Relaxed structures from a DFT study of Y on Mo's site in free-standing monolayer 2H-MoTe2

They can include metastable forms and reference structures, such as a clean host or a free molecule. Learned potentials proposed many of the starting structures, and made any amorphous part.

A slab (Mo35Te72Y, charge +2, net moment 1 μB), relaxed in r2SCAN+rVV10:
108
Lattice="21.2375 0 0 -10.6187 18.3922 0 0 0 20" pbc="T T F"
Te 0 2.287 8.13
Te 8.638 17.25 8.135
Te -8.64 17.25 8.129
Te 3.513 2.029 8.241
Te 7.082 2.045 8.205
Te 14.159 2.044 8.203
Te 17.732 2.026 8.243
Te 10.619 2.052 8.191
Te 5.311 5.113 8.204
Te 8.849 5.11 8.205
Te 12.39 5.11 8.209
Te 15.929 5.111 8.204
Te -1.787 5.213 8.159
Te 1.789 5.21 8.164
Te -3.548 8.196 8.202
Te 0.002 8.21 8.209
Te 3.549 8.196 8.199
Te 7.085 8.172 8.192
Te 10.619 8.177 8.209
Te 14.153 8.172 8.189
Te -5.296 11.223 8.202
Te -1.761 11.246 8.19
Te 1.763 11.246 8.192
Te 5.298 11.222 8.202
Te 8.848 11.241 8.203
Te 12.39 11.241 8.204
Te -7 14.24 8.16
Te 7 14.24 8.159
Te -3.509 14.29 8.209
Te 0.001 14.297 8.191
Te 3.511 14.29 8.21
Te 10.62 14.344 8.243
Te -5.213 17.338 8.164
Te 5.212 17.336 8.158
Te -1.747 17.369 8.198
Te 1.748 17.371 8.202
Y 0.003 0.002 9.999
Mo 10.616 0.02 10.001
Mo 5.312 3.069 10.001
Mo 8.857 3.061 10.001
Mo 12.385 3.054 10.001
Mo 15.928 3.065 10.001
Mo 1.793 3.247 10.001
Mo -1.789 3.255 10.001
Mo 7.078 6.141 10.001
Mo 10.616 6.131 10.001
Mo 14.167 6.145 10.001
Mo -3.541 6.155 10.001
Mo -0.002 6.158 10.001
Mo 3.546 6.161 10.001
Mo -1.777 9.223 10.001
Mo 1.781 9.222 10.002
Mo 5.324 9.187 10.001
Mo 8.838 9.2 10.001
Mo 12.404 9.197 10.001
Mo 15.909 9.187 10.001
Mo -7.06 12.248 10.001
Mo -3.52 12.243 10.001
Mo 3.525 12.242 10.002
Mo 7.061 12.25 10.001
Mo -0.001 12.262 10.001
Mo 10.618 12.263 10.001
Mo -8.696 15.218 10.001
Mo 8.696 15.212 10.001
Mo -5.288 15.313 10.001
Mo -1.743 15.326 10.001
Mo 1.745 15.324 10.001
Mo 5.291 15.318 10.001
Mo -6.912 18.323 10.001
Mo 6.901 18.318 10.001
Mo -3.511 18.384 10.001
Mo 3.521 18.384 10.001
Te 3.513 2.029 11.76
Te 7.082 2.045 11.797
Te 14.159 2.044 11.799
Te 17.732 2.026 11.759
Te 10.619 2.052 11.81
Te 5.311 5.112 11.798
Te 8.849 5.11 11.797
Te 12.39 5.11 11.792
Te 15.929 5.111 11.798
Te -1.787 5.212 11.843
Te 1.789 5.21 11.838
Te -3.549 8.196 11.8
Te 0.001 8.21 11.793
Te 3.549 8.196 11.804
Te 7.086 8.172 11.81
Te 10.62 8.177 11.793
Te 14.153 8.172 11.813
Te -5.296 11.223 11.8
Te -1.761 11.246 11.813
Te 1.763 11.246 11.811
Te 5.298 11.222 11.801
Te 8.848 11.241 11.799
Te 12.39 11.241 11.798
Te -7 14.24 11.842
Te 7 14.24 11.844
Te -3.509 14.29 11.793
Te 0.001 14.298 11.811
Te 3.511 14.29 11.793
Te 10.62 14.344 11.759
Te -5.214 17.338 11.837
Te 5.213 17.336 11.844
Te -1.747 17.37 11.804
Te 1.748 17.371 11.8
Te 0 2.285 11.87
Te -8.641 17.251 11.871
Te 8.64 17.251 11.865

A slab (Mo35Te72Y, charge +1, net moment 2 μB), relaxed in r2SCAN+rVV10:
108
Lattice="21.2375 0 0 -10.6187 18.3922 0 0 0 20" pbc="T T F"
Te -0.004 2.285 8.129
Te -8.647 17.256 8.124
Te 8.645 17.258 8.128
Te 3.514 2.034 8.247
Te 7.083 2.045 8.206
Te 14.158 2.046 8.206
Te 17.73 2.027 8.247
Te 10.617 2.051 8.196
Te 5.309 5.114 8.203
Te 8.847 5.113 8.207
Te 12.388 5.111 8.21
Te 15.927 5.112 8.204
Te -1.789 5.213 8.163
Te 1.789 5.21 8.17
Te -3.546 8.197 8.202
Te 0.001 8.21 8.207
Te 3.549 8.199 8.2
Te 7.085 8.174 8.201
Te 10.617 8.177 8.206
Te 14.153 8.175 8.197
Te -5.293 11.224 8.2
Te -1.761 11.248 8.194
Te 1.766 11.246 8.198
Te 5.296 11.225 8.2
Te 8.848 11.241 8.203
Te 12.393 11.238 8.206
Te -7.006 14.244 8.171
Te 7.007 14.243 8.172
Te -3.51 14.291 8.207
Te 0 14.299 8.194
Te 3.513 14.293 8.208
Te 10.619 14.332 8.246
Te -5.217 17.341 8.17
Te 5.215 17.339 8.164
Te -1.747 17.369 8.2
Te 1.75 17.369 8.202
Y 0.006 0.002 9.999
Mo 10.621 0.013 10.001
Mo 5.318 3.074 10.001
Mo 8.855 3.066 10.001
Mo 12.383 3.058 10.001
Mo 15.928 3.069 10.001
Mo 1.783 3.242 10.001
Mo -1.786 3.254 10.001
Mo 7.072 6.136 10.001
Mo 10.616 6.135 10.001
Mo 14.165 6.141 10.001
Mo -3.546 6.158 10.001
Mo -0.004 6.164 10.001
Mo 3.55 6.167 10.002
Mo -1.774 9.222 10.001
Mo 1.777 9.216 10.002
Mo 5.318 9.195 10.002
Mo 8.844 9.202 10.001
Mo 12.392 9.193 10.001
Mo 15.919 9.192 10.001
Mo -7.053 12.243 10.001
Mo -3.524 12.247 10.001
Mo 7.056 12.239 10.002
Mo 0.001 12.264 10.001
Mo 3.53 12.25 10.002
Mo 10.619 12.252 10.001
Mo -8.711 15.232 10.001
Mo 8.712 15.231 10.001
Mo -5.279 15.312 10.001
Mo -1.747 15.325 10.001
Mo 1.747 15.323 10.001
Mo 5.284 15.318 10.002
Mo -6.924 18.323 10.001
Mo 6.914 18.316 10.001
Mo -3.51 18.383 10.001
Mo 3.516 18.385 10.001
Te 3.514 2.034 11.755
Te 7.083 2.045 11.796
Te 14.157 2.046 11.796
Te 17.731 2.027 11.755
Te 10.617 2.051 11.805
Te 5.309 5.113 11.8
Te 8.847 5.113 11.795
Te 12.388 5.111 11.791
Te 15.927 5.112 11.797
Te -1.789 5.213 11.839
Te 1.789 5.21 11.832
Te -3.546 8.197 11.799
Te 0 8.21 11.795
Te 3.549 8.199 11.804
Te 7.085 8.174 11.802
Te 10.617 8.177 11.796
Te 14.154 8.175 11.804
Te -5.293 11.224 11.802
Te -1.761 11.248 11.808
Te 1.765 11.246 11.805
Te 5.296 11.225 11.804
Te 8.848 11.241 11.8
Te 12.393 11.237 11.796
Te -7.006 14.244 11.831
Te 7.008 14.244 11.831
Te -3.51 14.291 11.795
Te 0 14.299 11.808
Te 3.513 14.293 11.795
Te 10.619 14.332 11.757
Te -5.218 17.341 11.832
Te 5.215 17.339 11.839
Te -1.747 17.369 11.801
Te 1.75 17.369 11.8
Te -0.004 2.283 11.872
Te -8.649 17.257 11.876
Te 8.646 17.258 11.872

A slab (Mo35Te72Y, charge +1), relaxed in r2SCAN+rVV10:
108
Lattice="21.2375 0 0 -10.6187 18.3922 0 0 0 20" pbc="T T F"
Te 0.001 2.27 8.12
Te 1.782 5.198 8.149
Te 7.009 14.251 8.15
Te -8.651 17.258 8.12
Te 5.228 17.334 8.149
Te 8.654 17.257 8.118
Te 7.079 2.039 8.205
Te 10.62 2.05 8.191
Te 14.161 2.04 8.205
Te 5.307 5.109 8.204
Te 8.848 5.107 8.211
Te 12.393 5.107 8.211
Te 15.933 5.109 8.205
Te -1.778 5.199 8.15
Te -3.547 8.188 8.206
Te 0.002 8.2 8.214
Te 3.55 8.188 8.207
Te 7.087 8.17 8.191
Te 10.621 8.177 8.211
Te 14.154 8.17 8.191
Te -5.3 11.225 8.206
Te -1.761 11.243 8.192
Te 1.764 11.244 8.191
Te 5.304 11.225 8.205
Te 8.848 11.242 8.204
Te 12.393 11.242 8.205
Te -7.005 14.251 8.151
Te -3.515 14.292 8.214
Te 0.002 14.296 8.192
Te 3.519 14.292 8.214
Te -5.226 17.335 8.151
Te -1.752 17.37 8.207
Te 1.755 17.371 8.206
Te 3.505 2.023 8.254
Te 17.737 2.022 8.256
Te 10.621 14.347 8.255
Y 0 -0.001 10.001
Mo 10.621 0.023 10
Mo 5.317 3.07 10
Mo 8.856 3.051 10
Mo 12.385 3.051 10
Mo 15.923 3.069 10
Mo -1.782 3.263 10
Mo 1.787 3.263 10
Mo -3.527 6.14 10
Mo 0.003 6.136 10
Mo 3.528 6.138 10
Mo 7.071 6.142 10
Mo 10.62 6.131 10
Mo 14.169 6.141 10
Mo -1.778 9.218 10
Mo 1.78 9.22 10
Mo 5.332 9.185 10
Mo 8.837 9.198 10
Mo 12.404 9.198 10
Mo 15.91 9.185 10
Mo -3.523 12.241 10
Mo 3.526 12.241 10
Mo -7.063 12.266 10
Mo 0.002 12.261 10
Mo 7.067 12.266 10
Mo 10.62 12.254 10
Mo -8.686 15.216 10
Mo 8.689 15.215 10
Mo -5.302 15.324 10
Mo -1.743 15.322 10
Mo 1.747 15.323 10
Mo 5.307 15.324 10
Mo -6.901 18.309 10
Mo 6.903 18.305 10
Mo -3.536 18.376 10
Mo 3.539 18.377 10
Te 3.505 2.023 11.746
Te 17.737 2.021 11.744
Te 10.62 14.347 11.745
Te 7.079 2.039 11.795
Te 10.62 2.05 11.81
Te 14.161 2.039 11.796
Te 5.307 5.11 11.796
Te 8.848 5.107 11.79
Te 12.393 5.107 11.79
Te 15.934 5.109 11.796
Te -1.778 5.199 11.85
Te -3.547 8.188 11.794
Te 0.002 8.2 11.786
Te 3.55 8.188 11.793
Te 7.087 8.17 11.809
Te 10.62 8.177 11.79
Te 14.154 8.171 11.81
Te -5.3 11.225 11.795
Te -1.761 11.243 11.808
Te 1.765 11.244 11.808
Te 5.303 11.225 11.794
Te 8.848 11.242 11.795
Te 12.392 11.243 11.795
Te -7.005 14.251 11.85
Te -3.515 14.292 11.786
Te 0.002 14.296 11.808
Te 3.519 14.291 11.786
Te 7.009 14.251 11.849
Te -1.752 17.37 11.794
Te 1.755 17.37 11.794
Te 0.002 2.27 11.881
Te 1.782 5.198 11.851
Te -8.651 17.258 11.881
Te -5.226 17.335 11.85
Te 5.228 17.334 11.851
Te 8.653 17.256 11.882

A slab (Mo35Te72Y, net moment 3 μB), relaxed in r2SCAN+rVV10:
108
Lattice="21.2375 0 0 -10.6187 18.3922 0 0 0 20" pbc="T T F"
Te -0.002 2.281 8.124
Te -8.643 17.247 8.122
Te 8.659 17.257 8.13
Te 7.081 2.042 8.213
Te 10.618 2.046 8.208
Te 14.156 2.042 8.21
Te 17.725 2.032 8.25
Te 5.31 5.111 8.214
Te 8.847 5.107 8.215
Te 12.387 5.107 8.212
Te 15.926 5.112 8.208
Te -1.788 5.206 8.172
Te 1.79 5.206 8.175
Te -3.546 8.194 8.206
Te 0.003 8.206 8.215
Te 3.55 8.195 8.212
Te 7.082 8.171 8.212
Te 10.617 8.171 8.214
Te 14.154 8.17 8.205
Te -5.295 11.222 8.206
Te -1.761 11.243 8.207
Te 1.769 11.244 8.211
Te 5.299 11.224 8.213
Te 8.847 11.235 8.213
Te 12.391 11.233 8.209
Te -7.004 14.237 8.169
Te 7.012 14.243 8.177
Te -3.511 14.289 8.213
Te 0.004 14.299 8.209
Te 3.519 14.291 8.219
Te -5.216 17.337 8.174
Te 5.226 17.34 8.177
Te -1.746 17.366 8.208
Te 1.754 17.367 8.21
Te 3.512 2.026 8.252
Te 10.622 14.328 8.252
Y 0.013 0.005 9.997
Mo 10.621 0.005 10.007
Mo 5.313 3.067 10.006
Mo 8.852 3.06 10.007
Mo 12.386 3.06 10.005
Mo 15.922 3.071 10.003
Mo -1.781 3.237 10.002
Mo 1.78 3.236 10.003
Mo 7.077 6.133 10.009
Mo 10.618 6.128 10.006
Mo 14.159 6.134 10.003
Mo -3.546 6.162 10.003
Mo 0 6.162 10.006
Mo 3.546 6.161 10.009
Mo -1.775 9.213 10.007
Mo 1.778 9.213 10.011
Mo 5.317 9.194 10.012
Mo 8.844 9.194 10.008
Mo 12.394 9.192 10.004
Mo 15.922 9.191 10.004
Mo -7.056 12.239 10.003
Mo -3.526 12.247 10.006
Mo 3.532 12.249 10.012
Mo 7.06 12.243 10.009
Mo 10.621 12.248 10.005
Mo 0.003 12.262 10.01
Mo -8.703 15.228 10.001
Mo 8.716 15.234 10.005
Mo -5.283 15.307 10.003
Mo -1.75 15.324 10.008
Mo 1.757 15.325 10.01
Mo 5.29 15.313 10.009
Mo -6.927 18.314 10.003
Mo 6.936 18.322 10.004
Mo -3.509 18.379 10.006
Mo 3.516 18.383 10.006
Te 3.509 2.024 11.756
Te 7.08 2.041 11.8
Te 10.62 2.047 11.804
Te 14.158 2.044 11.799
Te 17.726 2.032 11.755
Te 5.31 5.108 11.802
Te 8.849 5.106 11.8
Te 12.389 5.107 11.797
Te 15.926 5.112 11.797
Te -1.789 5.204 11.835
Te 1.787 5.201 11.837
Te -3.548 8.193 11.803
Te 0 8.203 11.801
Te 3.549 8.193 11.81
Te 7.085 8.17 11.808
Te 10.62 8.171 11.799
Te 14.155 8.17 11.802
Te -5.297 11.222 11.802
Te -1.764 11.242 11.809
Te 1.767 11.244 11.812
Te 5.301 11.225 11.81
Te 8.85 11.236 11.802
Te 12.393 11.233 11.799
Te -7.006 14.238 11.835
Te 7.016 14.246 11.838
Te -3.514 14.289 11.798
Te 0.002 14.3 11.81
Te 3.521 14.294 11.803
Te 10.624 14.331 11.755
Te -5.22 17.336 11.834
Te 5.229 17.343 11.835
Te -1.748 17.367 11.806
Te 1.754 17.37 11.806
Te -0.002 2.276 11.878
Te -8.648 17.249 11.878
Te 8.664 17.259 11.873

A slab (Mo35Te72Y, net moment 1 μB), relaxed in r2SCAN+rVV10:
108
Lattice="21.2375 0 0 -10.6187 18.3922 0 0 0 20" pbc="T T F"
Te -0.003 2.286 8.122
Te -8.645 17.253 8.12
Te 8.656 17.26 8.132
Te 7.079 2.044 8.215
Te 10.617 2.048 8.21
Te 14.155 2.044 8.211
Te 5.309 5.113 8.216
Te 8.847 5.109 8.216
Te 12.386 5.109 8.213
Te 15.926 5.114 8.209
Te -1.788 5.21 8.171
Te 1.788 5.209 8.175
Te -3.547 8.196 8.207
Te 0.002 8.208 8.217
Te 3.549 8.197 8.214
Te 7.082 8.173 8.214
Te 10.616 8.174 8.215
Te 14.153 8.172 8.205
Te -5.297 11.225 8.207
Te -1.762 11.245 8.208
Te 1.768 11.246 8.213
Te 5.298 11.226 8.215
Te 8.846 11.237 8.214
Te 12.389 11.236 8.21
Te -7.006 14.241 8.168
Te 7.009 14.245 8.179
Te -3.513 14.291 8.215
Te 0.003 14.3 8.211
Te 3.518 14.292 8.22
Te -5.22 17.34 8.174
Te 5.224 17.341 8.178
Te -1.749 17.368 8.209
Te 1.752 17.368 8.212
Te 3.51 2.03 8.25
Te 17.724 2.033 8.25
Te 10.619 14.334 8.253
Y 0.015 0.011 9.997
Mo 10.618 0.007 10.009
Mo 5.309 3.069 10.007
Mo 8.85 3.062 10.008
Mo 12.385 3.061 10.006
Mo 15.921 3.072 10.004
Mo -1.784 3.244 10.003
Mo 1.784 3.241 10.004
Mo 7.076 6.134 10.011
Mo 10.617 6.13 10.007
Mo 14.159 6.136 10.004
Mo -3.546 6.163 10.004
Mo -0.001 6.163 10.007
Mo 3.544 6.163 10.01
Mo -1.776 9.216 10.008
Mo 1.777 9.215 10.013
Mo 5.316 9.194 10.014
Mo 8.844 9.196 10.01
Mo 12.394 9.195 10.005
Mo 15.92 9.193 10.005
Mo -7.058 12.244 10.004
Mo -3.527 12.248 10.007
Mo 7.059 12.245 10.011
Mo 0.001 12.263 10.012
Mo 3.53 12.251 10.014
Mo 10.619 12.252 10.006
Mo -8.703 15.229 10.002
Mo 8.712 15.238 10.006
Mo -5.287 15.312 10.004
Mo -1.752 15.326 10.009
Mo 1.755 15.326 10.012
Mo 5.287 15.314 10.01
Mo -6.925 18.322 10.003
Mo 6.933 18.323 10.004
Mo -3.512 18.381 10.007
Mo 3.514 18.384 10.008
Te 3.506 2.027 11.759
Te 7.078 2.043 11.8
Te 10.618 2.049 11.806
Te 14.157 2.046 11.8
Te 17.726 2.034 11.756
Te 5.308 5.11 11.804
Te 8.849 5.108 11.802
Te 12.388 5.109 11.798
Te 15.926 5.114 11.798
Te -1.79 5.207 11.838
Te 1.785 5.204 11.839
Te -3.55 8.194 11.804
Te -0.001 8.205 11.802
Te 3.548 8.194 11.812
Te 7.084 8.171 11.81
Te 10.62 8.174 11.8
Te 14.154 8.172 11.804
Te -5.299 11.224 11.803
Te -1.766 11.244 11.811
Te 1.766 11.245 11.814
Te 5.3 11.227 11.812
Te 8.85 11.239 11.804
Te 12.391 11.237 11.8
Te -7.008 14.242 11.838
Te 7.014 14.248 11.84
Te -3.517 14.292 11.798
Te 0 14.302 11.812
Te 3.519 14.295 11.805
Te 10.622 14.337 11.755
Te -5.224 17.339 11.836
Te 5.227 17.345 11.837
Te -1.751 17.369 11.807
Te 1.752 17.371 11.807
Te -0.003 2.28 11.879
Te -8.65 17.255 11.88
Te 8.662 17.263 11.871

A slab (Mo35Te72Y, charge +1), relaxed in HSE06:
108
Lattice="21.0747 0 0 -10.5374 18.2512 0 0 0 20" pbc="T T F"
Te 0 2.261 8.128
Te -1.762 5.165 8.142
Te 1.762 5.164 8.144
Te -6.948 14.144 8.147
Te 6.948 14.144 8.147
Te -8.577 17.119 8.12
Te 8.578 17.12 8.123
Te -5.185 17.196 8.143
Te 5.184 17.196 8.141
Te 7.026 2.023 8.209
Te 10.537 2.036 8.195
Te 14.049 2.023 8.208
Te 5.264 5.074 8.208
Te 8.778 5.069 8.218
Te 12.297 5.069 8.219
Te 15.811 5.074 8.208
Te -3.522 8.124 8.216
Te 0 8.138 8.219
Te 3.522 8.124 8.215
Te 7.032 8.108 8.196
Te 10.537 8.116 8.217
Te 14.043 8.108 8.195
Te -5.263 11.14 8.214
Te 5.263 11.139 8.213
Te -1.749 11.158 8.199
Te 1.75 11.158 8.199
Te 8.776 11.155 8.208
Te 12.299 11.155 8.208
Te -3.49 14.183 8.22
Te 0 14.188 8.198
Te 3.49 14.182 8.22
Te -1.742 17.24 8.216
Te 1.741 17.24 8.216
Te 3.476 2.006 8.284
Te 17.601 2.006 8.285
Te 10.538 14.235 8.282
Mo 10.537 0.028 9.999
Mo 8.788 3.026 9.999
Mo 12.288 3.025 9.999
Mo 5.293 3.057 9.999
Mo 15.781 3.056 9.999
Mo -1.754 3.27 10
Mo 1.755 3.266 10
Mo -3.493 6.084 9.999
Mo -0.001 6.087 9.999
Mo 3.494 6.086 9.999
Mo 7.013 6.097 9.999
Mo 10.537 6.085 9.999
Mo 14.063 6.097 9.999
Mo -1.764 9.148 9.999
Mo 1.764 9.147 9.999
Mo 5.291 9.114 9.999
Mo 8.765 9.129 9.999
Mo 12.31 9.128 9.999
Mo 15.783 9.114 9.999
Mo -3.498 12.149 9.999
Mo 3.498 12.149 9.999
Mo 10.538 12.139 9.999
Mo -7.012 12.18 9.999
Mo 0 12.169 9.999
Mo 7.012 12.18 9.999
Mo -8.592 15.102 10
Mo 8.593 15.102 9.999
Mo -5.266 15.21 9.999
Mo -1.732 15.206 9.999
Mo 1.733 15.205 9.999
Mo 5.265 15.211 9.999
Mo -6.832 18.137 10
Mo 6.829 18.135 10
Y -10.533 18.243 10
Mo -3.521 18.235 9.999
Mo 3.523 18.236 9.999
Te 3.476 2.007 11.716
Te 17.6 2.006 11.715
Te 10.538 14.235 11.717
Te 7.027 2.023 11.789
Te 10.537 2.036 11.803
Te 14.048 2.023 11.79
Te 5.265 5.074 11.79
Te 8.778 5.069 11.779
Te 12.297 5.069 11.779
Te 15.811 5.074 11.79
Te -3.522 8.124 11.781
Te 0 8.139 11.778
Te 3.522 8.124 11.782
Te 7.032 8.108 11.801
Te 10.537 8.116 11.78
Te 14.043 8.108 11.802
Te -5.263 11.139 11.783
Te 5.263 11.139 11.784
Te -1.749 11.158 11.798
Te 1.75 11.158 11.798
Te 8.775 11.155 11.789
Te 12.299 11.155 11.789
Te -3.49 14.182 11.777
Te 0 14.188 11.799
Te 3.49 14.182 11.777
Te -1.741 17.24 11.782
Te 1.741 17.24 11.781
Te 0 2.262 11.872
Te -1.762 5.167 11.857
Te 1.763 5.165 11.854
Te -6.947 14.144 11.852
Te 6.947 14.143 11.851
Te -8.576 17.119 11.88
Te 8.578 17.12 11.877
Te -5.184 17.196 11.856
Te 5.183 17.196 11.857

A slab (Mo35Te72Y, net moment 1 μB), relaxed in HSE06:
108
Lattice="21.0747 0 0 -10.5374 18.2512 0 0 0 20" pbc="T T F"
Te 0.002 2.267 8.128
Te -8.573 17.119 8.127
Te 8.572 17.116 8.133
Te 7.031 2.026 8.213
Te 10.538 2.032 8.209
Te 14.046 2.026 8.212
Te 5.271 5.075 8.213
Te 8.783 5.07 8.214
Te 12.294 5.07 8.214
Te 15.806 5.074 8.213
Te -1.773 5.169 8.173
Te 1.776 5.169 8.175
Te -3.519 8.134 8.206
Te 0 8.144 8.214
Te 3.52 8.134 8.205
Te 7.029 8.11 8.209
Te 10.538 8.112 8.214
Te 14.047 8.109 8.208
Te -5.253 11.136 8.206
Te 5.252 11.135 8.205
Te -1.75 11.157 8.203
Te 1.749 11.157 8.204
Te 8.778 11.151 8.212
Te 12.298 11.151 8.212
Te -6.947 14.13 8.173
Te 6.947 14.129 8.174
Te -3.484 14.179 8.215
Te -0.001 14.187 8.204
Te 3.482 14.178 8.212
Te -5.173 17.204 8.175
Te -1.733 17.232 8.205
Te 1.733 17.231 8.206
Te 5.173 17.203 8.175
Te 3.491 2.015 8.257
Te 17.587 2.014 8.261
Te 10.538 14.224 8.261
Y 0.004 0.001 10
Mo 10.537 0.005 9.999
Mo 5.28 3.048 10
Mo 8.786 3.039 10
Mo 12.291 3.038 10
Mo 15.795 3.047 10
Mo -1.77 3.224 10
Mo 1.777 3.222 10
Mo -3.516 6.119 10
Mo 0 6.118 9.999
Mo 3.52 6.121 9.999
Mo 7.025 6.088 9.999
Mo 10.538 6.084 9.999
Mo 14.052 6.088 10
Mo -1.762 9.145 9.999
Mo 1.763 9.144 9.999
Mo 5.273 9.122 9.999
Mo 8.777 9.125 9.999
Mo 12.299 9.125 9.999
Mo 15.801 9.123 9.999
Mo -6.996 12.146 10
Mo 6.995 12.143 9.999
Mo -3.498 12.152 9.999
Mo -0.001 12.167 9.999
Mo 3.498 12.152 9.999
Mo 10.537 12.154 10
Mo -8.628 15.106 10
Mo 8.63 15.108 9.999
Mo -5.239 15.192 10
Mo -1.737 15.206 9.999
Mo 1.736 15.204 9.999
Mo 5.234 15.189 9.999
Mo -6.859 18.178 10
Mo -3.477 18.238 10
Mo 3.477 18.238 9.999
Mo 6.862 18.171 10
Te 3.491 2.015 11.743
Te 17.588 2.013 11.74
Te 10.538 14.224 11.739
Te 7.031 2.027 11.786
Te 10.538 2.032 11.79
Te 14.046 2.025 11.787
Te 5.271 5.075 11.786
Te 8.783 5.07 11.785
Te 12.294 5.07 11.785
Te 15.806 5.074 11.786
Te -1.773 5.17 11.826
Te 1.776 5.169 11.824
Te -3.519 8.134 11.793
Te 0 8.145 11.784
Te 3.52 8.134 11.794
Te 7.029 8.11 11.79
Te 10.538 8.112 11.785
Te 14.047 8.11 11.791
Te -5.253 11.136 11.793
Te 5.252 11.135 11.793
Te -1.75 11.157 11.796
Te 1.749 11.157 11.795
Te 8.777 11.151 11.787
Te 12.298 11.151 11.787
Te -6.947 14.13 11.827
Te 6.946 14.128 11.824
Te -3.483 14.179 11.785
Te 0 14.187 11.795
Te 3.482 14.177 11.786
Te -5.173 17.204 11.825
Te -1.733 17.232 11.794
Te 1.733 17.231 11.793
Te 5.173 17.202 11.824
Te 0.002 2.267 11.871
Te -8.573 17.119 11.873
Te 8.572 17.115 11.866

A slab (Mo35Te72Y, charge +2, net moment 1 μB), relaxed in HSE06:
108
Lattice="21.0747 0 0 -10.5374 18.2512 0 0 0 20" pbc="T T F"
Te -1.775 5.195 8.139
Te 1.775 5.195 8.138
Te -8.552 17.11 8.146
Te 8.551 17.109 8.147
Te -5.159 17.197 8.14
Te 5.158 17.196 8.139
Te 7.025 2.028 8.214
Te 10.537 2.038 8.19
Te 14.049 2.027 8.213
Te 0 2.307 8.174
Te 5.267 5.074 8.207
Te 8.781 5.07 8.216
Te 12.295 5.07 8.217
Te 15.809 5.073 8.209
Te -3.528 8.13 8.214
Te 0 8.147 8.216
Te 3.528 8.13 8.215
Te 7.035 8.107 8.199
Te 10.538 8.109 8.206
Te 14.04 8.107 8.199
Te -5.255 11.131 8.199
Te 5.255 11.131 8.198
Te 8.777 11.144 8.213
Te 12.298 11.144 8.212
Te -1.75 11.157 8.2
Te 1.75 11.157 8.201
Te -6.945 14.126 8.173
Te 6.945 14.125 8.173
Te -3.484 14.176 8.218
Te 0 14.187 8.194
Te 3.484 14.175 8.218
Te 10.537 14.209 8.247
Te -1.736 17.239 8.216
Te 1.736 17.239 8.217
Te 3.471 2.005 8.264
Te 17.604 2.004 8.266
Mo 10.537 0.035 10
Mo 8.79 3.028 10
Mo 12.285 3.027 10
Mo 15.8 3.049 10.001
Mo 5.272 3.054 10
Mo -1.794 3.301 10.001
Mo 1.795 3.302 10
Mo -3.5 6.089 10
Mo 0.001 6.096 10
Mo 3.5 6.086 10
Mo 7.009 6.09 10
Mo 10.537 6.088 10
Mo 14.065 6.091 10
Mo -1.764 9.145 10
Mo 1.764 9.144 10
Mo 5.291 9.121 10
Mo 8.779 9.114 10
Mo 12.297 9.114 10
Mo 15.784 9.121 10
Mo -6.992 12.141 10
Mo -3.504 12.142 9.999
Mo 3.505 12.141 10
Mo 6.992 12.141 10
Mo 0 12.171 10
Mo 10.538 12.153 10
Mo -8.641 15.086 10
Mo 8.641 15.084 10
Mo -5.243 15.217 10
Mo -1.729 15.2 10
Mo 1.729 15.199 10
Mo 5.242 15.217 10
Mo -6.802 18.155 10
Mo -3.518 18.237 10
Mo 3.519 18.238 10
Mo 6.8 18.152 10.001
Y 10.537 18.234 10.001
Te 3.471 2.005 11.736
Te 17.604 2.004 11.736
Te 7.025 2.028 11.786
Te 10.537 2.038 11.809
Te 14.048 2.027 11.788
Te 0 2.307 11.825
Te 5.267 5.074 11.793
Te 8.781 5.07 11.783
Te 12.294 5.07 11.783
Te 15.808 5.073 11.792
Te -3.528 8.131 11.785
Te 0 8.148 11.783
Te 3.528 8.13 11.785
Te 7.035 8.107 11.801
Te 10.538 8.109 11.793
Te 14.04 8.108 11.801
Te -5.255 11.131 11.8
Te 5.255 11.131 11.801
Te 8.777 11.144 11.787
Te 12.298 11.144 11.787
Te -1.75 11.157 11.799
Te 1.75 11.157 11.799
Te -6.945 14.125 11.826
Te 6.945 14.124 11.826
Te -3.484 14.175 11.781
Te 0 14.187 11.805
Te 3.484 14.175 11.782
Te 10.538 14.21 11.754
Te -1.736 17.239 11.784
Te 1.735 17.239 11.783
Te -1.775 5.196 11.861
Te 1.775 5.195 11.862
Te -8.552 17.11 11.854
Te 8.551 17.109 11.854
Te -5.159 17.196 11.86
Te 5.157 17.196 11.861
